Relaxed structures: Si0.96875Sn0.03125/Si0.25Ge0.75 on Si0.25Ge0.75(001)

Each layer is strained to the substrate's lattice, and an alloy is one quasirandom cell.

A superlattice of the two layers (Ge38Si57Sn), relaxed in r2SCAN:
96
Lattice="7.9139 0 0 0 7.9139 0 0 0 32.8503" pbc="T T T"
Si 3.973 0.022 0.685
Si 7.898 0 0.701
Si 3.964 3.933 0.703
Si 7.907 3.957 0.719
Si 1.982 -0.001 1.975
Si 5.933 0.007 2.042
Si 5.933 3.949 2.046
Si 1.982 3.956 2.028
Si 1.978 1.947 3.323
Si 1.983 5.965 3.321
Si 5.936 1.977 3.383
Si 5.931 5.936 3.37
Si 0.026 1.956 4.678
Si 3.931 1.956 4.678
Si 0.024 5.956 4.669
Si 3.933 5.956 4.677
Si 0.12 3.958 5.943
Si 3.837 3.957 5.945
Si 0.005 7.911 6.047
Si 3.951 7.913 6.049
Si 1.978 3.957 7.378
Sn 5.936 3.957 7.383
Si 1.978 7.912 7.384
Si 5.936 7.913 7.39
Si 1.978 1.974 8.718
Si 1.978 5.939 8.72
Si 5.936 1.859 8.822
Si 5.935 6.054 8.824
Si 0.022 1.955 10.09
Si 3.935 1.955 10.09
Si 0.022 5.958 10.092
Si 3.934 5.958 10.092
Si 0.032 0 11.44
Si 3.925 0 11.44
Si 0.002 3.956 11.394
Si 3.954 3.957 11.395
Si 1.977 3.956 12.733
Si 5.936 3.958 12.722
Si 5.935 7.913 12.727
Si 1.978 0.001 12.787
Si 1.979 1.989 14.087
Si 5.934 1.979 14.051
Si 1.977 5.926 14.08
Si 5.937 5.935 14.057
Si 3.969 1.983 15.391
Si 7.901 1.98 15.386
Si 3.962 5.931 15.384
Si 7.908 5.934 15.392
Ge 7.903 0.004 16.764
Ge 3.969 3.96 16.759
Ge 7.902 3.954 16.754
Ge 3.968 7.912 16.755
Ge 1.983 0.011 18.176
Ge 1.975 3.949 18.167
Ge 5.939 3.981 18.201
Ge 5.931 7.894 18.216
Ge 1.999 1.985 19.616
Ge 5.914 1.991 19.62
Ge 1.971 5.933 19.574
Si 5.94 5.927 19.591
Si 3.958 2.011 21.003
Ge 7.912 1.984 21.039
Ge 3.977 5.904 20.966
Ge 7.891 5.931 20.995
Ge 3.965 0.019 22.343
Si 3.938 3.943 22.366
Si 0.017 3.972 22.397
Si 7.906 7.9 22.375
Si 1.985 3.964 23.715
Ge 5.927 3.986 23.744
Ge 1.959 7.907 23.738
Ge 5.955 7.885 23.767
Ge 1.974 2.011 25.12
Ge 5.941 1.984 25.146
Ge 2.005 5.903 25.139
Si 5.91 5.93 25.163
Ge 3.956 1.983 26.548
Si 3.979 5.931 26.519
Ge 7.892 5.925 26.531
Ge 0.002 1.99 26.562
Ge 3.967 3.994 27.935
Ge 3.961 7.876 27.927
Ge 7.907 3.964 27.981
Ge 7.913 7.908 27.963
Ge 1.993 3.966 29.37
Ge 5.924 3.986 29.396
Ge 1.991 7.906 29.368
Ge 5.926 7.885 29.387
Ge 2.014 1.979 30.794
Ge 5.901 1.98 30.793
Ge 1.981 5.935 30.796
Si 5.933 5.934 30.782
Si 3.963 1.98 32.204
Ge 7.91 1.981 32.191
Ge 3.992 5.932 32.189
Ge 7.879 5.932 32.186
